Relaxed surfaces of LaCaAgSe3 (Pnma)

Miller indices refer to the conventional cell with roughly a = 10.9 Å, b = 4.2 Å, c = 13.4 Å. A slab's termination, or an adsorbate's site, needn't be the most stable one. Unless it was free, the lattice is the bulk crystal's, which may come from another functional.

A (101) slab (8 Ag, 8 Ca, 8 La and 24 Se atoms), relaxed in r2SCAN:
48
Lattice="4.1648 0 0 0 17.4346 0 0 0 32.5847" pbc="T T F"
Ag 3.124 15.729 8.112
Se 3.124 0.895 8.469
Se 1.041 14.176 8.59
Se 1.041 10.007 9.009
Se 1.041 5.692 9.401
Ca 3.124 7.888 9.669
La 3.124 3.514 9.77
La 3.124 12.353 9.827
Ca 1.041 17.07 10.101
Se 1.041 2.361 11.537
Ag 1.041 9.858 11.613
Se 3.124 15.862 11.979
Se 1.041 12.452 12.122
Ag 3.124 0.989 12.405
Se 3.124 8.525 12.643
Se 3.124 5.012 13.731
Ca 3.124 11.323 13.885
La 1.041 16.039 14.273
Ca 1.041 2.933 14.401
La 1.041 7.193 14.482
Se 3.124 0.849 15.048
Se 3.124 14.022 15.255
Se 1.041 10.138 15.735
Ag 3.124 4.688 16.331
Ag 1.041 12.747 16.254
Se 3.124 7.297 16.85
Se 1.041 3.413 17.33
Se 1.041 16.586 17.537
La 3.124 10.242 18.102
Ca 3.124 14.502 18.184
La 3.124 1.396 18.312
Ca 1.041 6.111 18.699
Se 1.041 12.423 18.853
Se 1.041 8.91 19.942
Ag 1.041 16.446 20.18
Se 3.124 4.982 20.463
Se 1.041 1.572 20.605
Ag 3.124 7.576 20.971
Se 3.124 15.073 21.048
Ca 3.124 0.365 22.484
La 1.041 5.082 22.758
La 1.041 13.921 22.814
Ca 1.041 9.547 22.916
Se 3.124 11.742 23.184
Se 3.124 7.427 23.575
Se 3.124 3.259 23.994
Se 1.041 16.54 24.116
Ag 1.041 1.706 24.473

A (101) slab (8 Ag, 8 Ca, 8 La and 24 Se atoms), relaxed in r2SCAN with the first 23 atoms held:
48
Lattice="4.1648 0 0 0 17.4346 0 0 0 32.1159" pbc="T T F"
Ag 3.124 15.498 12.326
Ag 1.041 6.168 12.357
Se 3.124 0.664 12.843
Se 1.041 14.2 13.295
Se 1.041 9.994 13.628
La 3.124 3.688 14.182
La 3.124 12.237 14.313
Ca 3.124 7.921 14.364
Ca 1.041 16.881 14.676
Se 1.041 5.884 14.952
Se 1.041 2.224 15.839
Ag 1.041 9.865 16.277
Se 3.124 15.817 16.51
Se 1.041 12.451 16.63
Ag 3.124 0.968 16.863
Se 3.124 8.61 17.301
Se 3.124 4.95 18.188
Ca 3.124 11.387 18.464
Ca 1.041 2.912 18.775
La 1.041 16.031 18.827
La 1.041 7.146 18.958
Se 3.124 0.839 19.512
Se 3.124 14.068 19.845
Se 3.124 9.119 7.328
Ag 1.041 2.953 7.89
Se 1.041 5.46 8.123
Se 3.124 1.775 8.812
La 1.041 8.073 9.098
Ag 3.124 10.708 9.167
Se 3.124 15.718 9.721
Ca 3.124 4.567 9.945
Ca 1.041 13.708 10.395
La 1.041 0.472 10.483
Se 3.124 11.975 11.214
Se 3.124 7.35 11.294
Se 1.041 3.498 11.945
Se 1.041 10.149 20.366
Ag 3.124 4.546 20.801
Ag 1.041 12.728 20.878
Se 3.124 7.204 21.3
La 3.124 1.268 22.334
Se 1.041 3.493 22.261
Se 1.041 16.645 22.695
La 3.124 10.216 22.773
Ca 3.124 14.473 22.783
Ca 1.041 6.444 23.012
Se 1.041 12.588 23.498
Se 1.041 8.814 24.33

A (213) slab (16 Ag, 16 Ca, 16 La and 48 Se atoms), relaxed in r2SCAN with the first 48 atoms held:
96
Lattice="13.5821 0 0 -5.9196 16.9195 0 0 0 28.1456" pbc="T T F"
La -0.817 7.377 11.999
Se 1.834 13.067 12.129
Se -2.23 13.942 12.117
Se 11.808 4.506 12.269
Se 7.908 5.234 12.309
La 3.432 15.647 12.263
Se 2.007 8.657 12.372
Ag 0.53 10.805 12.503
Ca 3.908 10.931 12.577
Se 12.145 0.094 12.668
Ag 10.559 2.219 12.678
Ca -2.883 11.101 12.699
Ca 7.18 2.33 12.774
Ag 7.321 11.213 12.796
Se 5.734 13.338 12.805
Ca 0.389 2.5 12.896
Ag 3.768 2.627 12.971
Se 2.29 4.775 13.102
Se 9.971 8.198 13.164
Se 6.071 8.925 13.204
La -5.054 14.704 13.211
Se 2.463 0.365 13.345
Se 0.608 16.41 13.356
La 5.114 6.055 13.474
La 10.211 5.458 14.671
Se -0.72 11.148 14.801
Se 8.798 12.023 14.789
Se 9.254 2.587 14.941
La 0.878 13.728 14.935
Se 5.354 3.315 14.981
Se -0.547 6.738 15.044
Ag -2.025 8.886 15.175
Ca 1.354 9.013 15.25
Se 3.671 15.095 15.34
Ag 8.004 0.3 15.35
Ca 4.626 0.412 15.446
Ca 8.145 9.182 15.371
Ag 4.767 9.294 15.468
Se 3.18 11.419 15.477
Ca 11.417 0.581 15.568
Ag 1.213 0.708 15.643
Se -0.264 2.856 15.774
Se 7.417 6.279 15.836
Se 3.517 7.007 15.876
La 5.974 12.785 15.883
Se -1.947 14.491 16.028
Se 7.571 15.365 16.017
La 2.56 4.136 16.146
Se 1.076 11.715 8.007
Se 11.081 2.976 8.09
Ag -0.759 4.499 9.023
Ag 2.944 12.968 9.149
Se 4.403 15.041 9.437
Se 0.633 6.56 9.457
La 1.763 9.328 9.478
La 11.883 0.661 9.673
Se 4.598 10.555 9.762
Se 0.983 2.14 10.037
Ca 6.323 13.003 9.993
Se -5.334 15.321 10.019
Ca -0.307 12.747 10.193
Ca 9.721 4.053 10.277
Ca 2.641 4.527 10.274
Se 4.606 6.652 10.306
Ag -3.906 13.172 10.321
Se 8.496 10.924 10.358
Se 4.92 2.273 10.539
La 6.688 8.654 10.472
La 2.987 0.099 10.579
Ag 6.077 4.549 10.564
Se -1.118 10.019 10.588
Se 9.001 1.333 10.785
Se 6.324 10.18 17.36
Se 2.861 1.494 17.558
Ag 9.248 6.964 17.582
Se -3.177 9.239 17.607
La -1.244 11.414 17.567
La 8.637 2.859 17.673
Se 6.829 0.589 17.788
Se 10.719 4.861 17.84
Ag -0.27 15.261 17.824
Ca -0.898 6.985 17.872
Ca 5.604 7.46 17.868
Ca -3.869 15.685 17.953
Se 0.76 9.373 18.109
Se 1.157 13.111 18.127
Ca 3.083 15.43 18.153
Se 10.727 0.957 18.383
La 3.442 10.852 18.473
La -0.02 2.185 18.668
Se 1.11 4.953 18.688
Se 5.003 13.391 18.708
Ag 6.462 15.465 18.996
Ag 2.502 7.013 19.122
Se 4.244 8.537 20.056
Se -5.253 16.717 20.139

A (012) slab (12 Ag, 12 Ca, 12 La and 36 Se atoms), relaxed in r2SCAN with the first 33 atoms held:
72
Lattice="10.7281 0 0 0 16.0704 0 0 0 27.0895" pbc="T T F"
Se 10.23 15.368 11.338
Se 8.187 11.422 11.382
Se 6.352 15.444 11.384
Ag 2.506 4.343 11.961
La 7.782 8.484 12.036
Ca 0.197 12.503 12.037
La 2.418 0.631 12.146
Ca 5.562 12.682 12.145
Ag 7.87 4.772 12.221
Se 0.988 9.741 12.798
Se 4.866 9.817 12.844
Se 2.823 13.763 12.8
Se 5.862 6.253 13.119
Se 7.905 2.308 13.163
Se 9.74 6.329 13.165
Ag 2.858 11.298 13.742
Ca 5.167 3.389 13.818
La 8.31 15.44 13.816
Ca 10.531 3.567 13.926
La 2.946 7.587 13.927
Ag 8.222 11.728 14.002
Se 4.376 0.627 14.579
Se 0.498 0.703 14.625
Se 2.541 4.648 14.581
Se 8.187 9.264 14.943
Se 10.23 13.209 14.899
Se 6.352 13.285 14.946
Ag 2.506 2.184 15.522
La 7.782 6.325 15.597
Ca 0.197 10.344 15.598
Ca 5.562 10.523 15.707
La 2.418 14.543 15.708
Ag 7.87 2.613 15.783
Se 8.152 13.644 7.725
Ca 0.238 14.286 8.648
La 7.717 10.75 8.718
Ca 5.432 14.608 8.778
Ag 7.79 6.834 8.932
Se 2.747 15.702 9.088
Se 0.911 11.643 9.342
Se 4.949 11.874 9.338
Se 7.826 4.358 9.494
Se 5.801 8.419 9.516
Se 9.634 8.483 9.536
Ag 2.816 13.296 10.086
Ag 8.217 13.93 10.314
Ca 5.129 5.501 10.386
Ca 10.516 5.779 10.441
La 3.015 9.739 10.422
La 8.479 1.705 10.517
Se 2.537 6.785 10.883
Se 4.41 2.761 11.141
Se 0.407 2.901 11.093
Se 1.098 7.539 16.397
Se 4.971 7.638 16.423
Se 2.84 11.599 16.372
Se 9.722 4.275 16.614
Se 5.804 4.088 16.653
Se 7.879 0.194 16.841
Ag 2.941 9.126 17.147
La 3.118 5.388 17.226
Ca 5.144 1.235 17.283
Ca 10.472 1.542 17.335
La 8.338 13.276 17.362
Ag 8.218 9.956 17.535
Se 2.425 2.67 18.227
Se 4.213 14.574 18.213
Se 0.333 14.785 18.233
Se 10.398 11.121 18.446
Se 6.317 11.426 18.369
Ag 2.437 0.214 18.795
La 2.054 12.611 18.952
